Relaxed surfaces of BaFe2Si2 (I4/mmm)

Miller indices refer to the conventional cell with roughly a = 4.0 Å, c = 12.0 Å. A slab's termination, or an adsorbate's site, needn't be the most stable one. Unless it was free, the lattice is the bulk crystal's, which may come from another functional.

A (001) slab (8 Ba, 16 Fe and 16 Si atoms), relaxed in r2SCAN:
40
Lattice="5.9169 0 0 0 5.9169 0 0 0 38.993" pbc="T T F"
Ba 0 0 8.181
Si 2.958 0 9.773
Si 0 2.958 9.773
Fe 1.514 1.514 10.759
Fe 4.403 1.514 10.76
Fe 1.514 4.403 10.76
Fe 4.403 4.403 10.759
Si 0 0 11.664
Si 2.958 2.958 11.84
Ba 2.958 0 13.646
Ba 0 2.958 13.646
Si 0 0 15.595
Si 2.958 2.958 15.577
Fe 1.482 1.482 16.633
Fe 4.435 1.482 16.633
Fe 1.482 4.435 16.633
Fe 4.435 4.435 16.633
Si 2.958 0 17.584
Si 0 2.958 17.584
Ba 0 0 19.493
Ba 2.958 2.958 19.5
Si 2.958 0 21.409
Si 0 2.958 21.409
Fe 1.477 1.477 22.36
Fe 4.44 1.477 22.36
Fe 1.477 4.44 22.36
Fe 4.44 4.44 22.36
Si 0 0 23.416
Si 2.958 2.958 23.398
Ba 2.958 0 25.347
Ba 0 2.958 25.347
Si 0 0 27.153
Si 2.958 2.958 27.329
Fe 1.444 1.444 28.233
Fe 4.473 1.444 28.234
Fe 1.444 4.473 28.234
Fe 4.473 4.473 28.233
Si 2.958 0 29.22
Si 0 2.958 29.22
Ba 2.958 2.958 30.812

A (001) slab with H added as an adsorbate (16 Ba, 32 Fe, 1 H and 32 Si atoms), relaxed in r2SCAN with the first 42 atoms held:
81
Lattice="5.9169 5.9169 0 -5.9169 5.9169 0 0 0 38.993" pbc="T T F"
Ba 0 0 6.931
Ba 0 5.917 6.931
Si 0 2.958 8.523
Si -2.958 5.917 8.523
Si 2.958 5.917 8.523
Si 0 8.875 8.523
Fe -1.514 1.514 9.51
Fe 1.514 1.514 9.509
Fe -4.403 4.403 9.51
Fe -1.514 4.403 9.509
Fe 1.514 4.403 9.51
Fe 4.403 4.403 9.509
Fe -1.514 7.431 9.51
Fe 1.514 7.431 9.509
Si 0 0 10.414
Si 0 5.917 10.414
Si -2.958 2.958 10.59
Si 2.958 2.958 10.59
Ba 0 2.958 12.396
Ba -2.958 5.917 12.396
Ba 2.958 5.917 12.396
Ba 0 8.875 12.396
Si 0 0 14.345
Si -2.958 2.958 14.327
Si 2.958 2.958 14.327
Si 0 5.917 14.345
Fe -1.482 1.482 15.383
Fe 1.482 1.482 15.383
Fe -4.435 4.435 15.383
Fe -1.482 4.435 15.383
Fe 1.482 4.435 15.383
Fe 4.435 4.435 15.383
Fe -1.482 7.399 15.383
Fe 1.482 7.399 15.383
Si 0 2.958 16.334
Si -2.958 5.917 16.334
Si 2.958 5.917 16.334
Si 0 8.875 16.334
Ba 0 0 18.243
Ba 0 5.917 18.243
Ba -2.958 2.958 18.25
Ba 2.958 2.958 18.25
Si 0 2.958 20.163
Si -2.958 5.917 20.165
Si 2.958 5.917 20.165
Si 0 8.875 20.163
Fe -1.476 1.477 21.115
Fe 1.476 1.476 21.114
Fe -4.441 4.441 21.114
Fe -1.476 4.44 21.114
Fe 1.476 4.44 21.115
Fe 4.441 4.44 21.116
Fe -1.476 7.393 21.114
Fe 1.476 7.394 21.116
Si -2.958 2.961 22.142
Si -2.958 8.873 22.142
Si -5.915 5.917 22.163
Si -0.002 5.917 22.163
Ba 0 2.958 24.085
Ba -2.958 5.917 24.087
Ba 2.958 5.917 24.064
Ba 0 8.875 24.084
Si 0.004 5.917 25.897
Si 5.913 5.917 25.897
Si -2.958 2.972 26.058
Si -2.959 8.861 26.058
Fe 1.438 1.449 26.995
Fe -1.438 4.468 26.995
Fe 1.45 4.469 26.961
Fe 4.467 4.468 26.961
Fe -1.438 7.366 26.997
Fe 1.45 7.366 26.961
Fe 4.467 7.365 26.961
Fe 1.438 10.385 26.997
Si 0 2.958 27.988
Si -2.958 5.917 27.955
Si 2.958 5.917 28.009
Si 0 8.875 27.989
Ba 2.958 3.028 29.557
H 2.958 5.917 29.62
Ba 2.959 8.806 29.557

A (001) slab with N added as an adsorbate (16 Ba, 32 Fe, 1 N and 32 Si atoms), relaxed in r2SCAN with the first 42 atoms held:
81
Lattice="5.9169 5.9169 0 -5.9169 5.9169 0 0 0 38.993" pbc="T T F"
Ba 0 0 6.931
Ba 0 5.917 6.931
Si 0 2.958 8.523
Si -2.958 5.917 8.523
Si 2.958 5.917 8.523
Si 0 8.875 8.523
Fe -1.514 1.514 9.51
Fe 1.514 1.514 9.509
Fe -4.403 4.403 9.51
Fe -1.514 4.403 9.509
Fe 1.514 4.403 9.51
Fe 4.403 4.403 9.509
Fe -1.514 7.431 9.51
Fe 1.514 7.431 9.509
Si 0 0 10.414
Si 0 5.917 10.414
Si -2.958 2.958 10.59
Si 2.958 2.958 10.59
Ba 0 2.958 12.396
Ba -2.958 5.917 12.396
Ba 2.958 5.917 12.396
Ba 0 8.875 12.396
Si 0 0 14.345
Si -2.958 2.958 14.327
Si 2.958 2.958 14.327
Si 0 5.917 14.345
Fe -1.482 1.482 15.383
Fe 1.482 1.482 15.383
Fe -4.435 4.435 15.383
Fe -1.482 4.435 15.383
Fe 1.482 4.435 15.383
Fe 4.435 4.435 15.383
Fe -1.482 7.399 15.383
Fe 1.482 7.399 15.383
Si 0 2.958 16.334
Si -2.958 5.917 16.334
Si 2.958 5.917 16.334
Si 0 8.875 16.334
Ba 0 0 18.243
Ba 0 5.917 18.243
Ba -2.958 2.958 18.25
Ba 2.958 2.958 18.25
Si -0.001 2.959 20.159
Si -2.959 5.917 20.155
Si 2.958 5.917 20.155
Si -0.001 8.876 20.164
Fe -1.479 1.478 21.105
Fe 1.477 1.478 21.105
Fe -4.438 4.442 21.11
Fe -1.479 4.439 21.105
Fe 1.477 4.439 21.105
Fe 4.437 4.441 21.11
Fe -1.48 7.393 21.11
Fe 1.479 7.393 21.11
Si -2.957 2.959 22.146
Si 2.955 2.959 22.146
Si -0.001 0.004 22.154
Si -0.001 5.913 22.154
Ba -0.001 2.959 24.12
Ba -2.959 5.917 24.12
Ba 2.958 5.917 24.12
Ba -0.001 8.876 24.101
Si -0.001 0.04 25.939
Si -0.001 5.877 25.939
Si -2.934 2.959 26.087
Si 2.933 2.959 26.087
Fe -4.449 4.484 26.899
Fe 4.448 4.484 26.899
Fe -1.469 7.35 26.899
Fe 1.468 7.35 26.899
Fe -1.446 1.463 27.048
Fe 1.445 1.463 27.048
Fe -1.446 4.454 27.048
Fe 1.445 4.454 27.048
Si -2.959 5.917 28.009
Si 2.958 5.917 28.009
Si -0.001 8.875 27.996
Si -0.001 2.958 28.072
N 0 8.874 29.683
Ba -2.522 8.875 29.817
Ba 2.521 8.875 29.817

A (001) slab (16 Ba, 32 Fe and 32 Si atoms), relaxed in r2SCAN with the first 42 atoms held:
80
Lattice="5.9169 5.9169 0 -5.9169 5.9169 0 0 0 38.993" pbc="T T F"
Ba 0 0 6.931
Ba 0 5.917 6.931
Si 0 2.958 8.523
Si -2.958 5.917 8.523
Si 2.958 5.917 8.523
Si 0 8.875 8.523
Fe -1.514 1.514 9.51
Fe 1.514 1.514 9.509
Fe -4.403 4.403 9.51
Fe -1.514 4.403 9.509
Fe 1.514 4.403 9.51
Fe 4.403 4.403 9.509
Fe -1.514 7.431 9.51
Fe 1.514 7.431 9.509
Si 0 0 10.414
Si 0 5.917 10.414
Si -2.958 2.958 10.59
Si 2.958 2.958 10.59
Ba 0 2.958 12.396
Ba -2.958 5.917 12.396
Ba 2.958 5.917 12.396
Ba 0 8.875 12.396
Si 0 0 14.345
Si -2.958 2.958 14.327
Si 2.958 2.958 14.327
Si 0 5.917 14.345
Fe -1.482 1.482 15.383
Fe 1.482 1.482 15.383
Fe -4.435 4.435 15.383
Fe -1.482 4.435 15.383
Fe 1.482 4.435 15.383
Fe 4.435 4.435 15.383
Fe -1.482 7.399 15.383
Fe 1.482 7.399 15.383
Si 0 2.958 16.334
Si -2.958 5.917 16.334
Si 2.958 5.917 16.334
Si 0 8.875 16.334
Ba 0 0 18.243
Ba 0 5.917 18.243
Ba -2.958 2.958 18.25
Ba 2.958 2.958 18.25
Si -0.001 2.959 20.159
Si -2.959 5.917 20.16
Si 2.958 5.917 20.16
Si -0.001 8.876 20.161
Fe -1.478 1.477 21.113
Fe 1.476 1.477 21.113
Fe -4.441 4.44 21.114
Fe -1.477 4.44 21.113
Fe 1.476 4.44 21.113
Fe 4.439 4.44 21.114
Fe -1.478 7.394 21.114
Fe 1.476 7.394 21.114
Si -0.001 0 22.169
Si -2.959 2.959 22.153
Si 2.958 2.959 22.153
Si -0.001 5.918 22.169
Ba -0.001 2.959 24.11
Ba -2.959 5.917 24.112
Ba 2.958 5.917 24.112
Ba -0.001 8.876 24.113
Si -0.001 0.002 25.896
Si -0.001 5.915 25.896
Si -2.954 2.959 26.089
Si 2.953 2.959 26.089
Fe -1.444 4.476 26.982
Fe 1.442 4.477 26.982
Fe -4.474 7.357 26.982
Fe -1.444 7.363 26.971
Fe 1.442 7.363 26.971
Fe 4.473 7.357 26.982
Fe -1.444 10.388 26.971
Fe 1.442 10.388 26.971
Si -0.001 2.958 28.02
Si -2.959 5.917 28.032
Si 2.958 5.917 28.032
Si -0.001 8.875 28.045
Ba -2.952 8.875 29.613
Ba 2.951 8.875 29.613
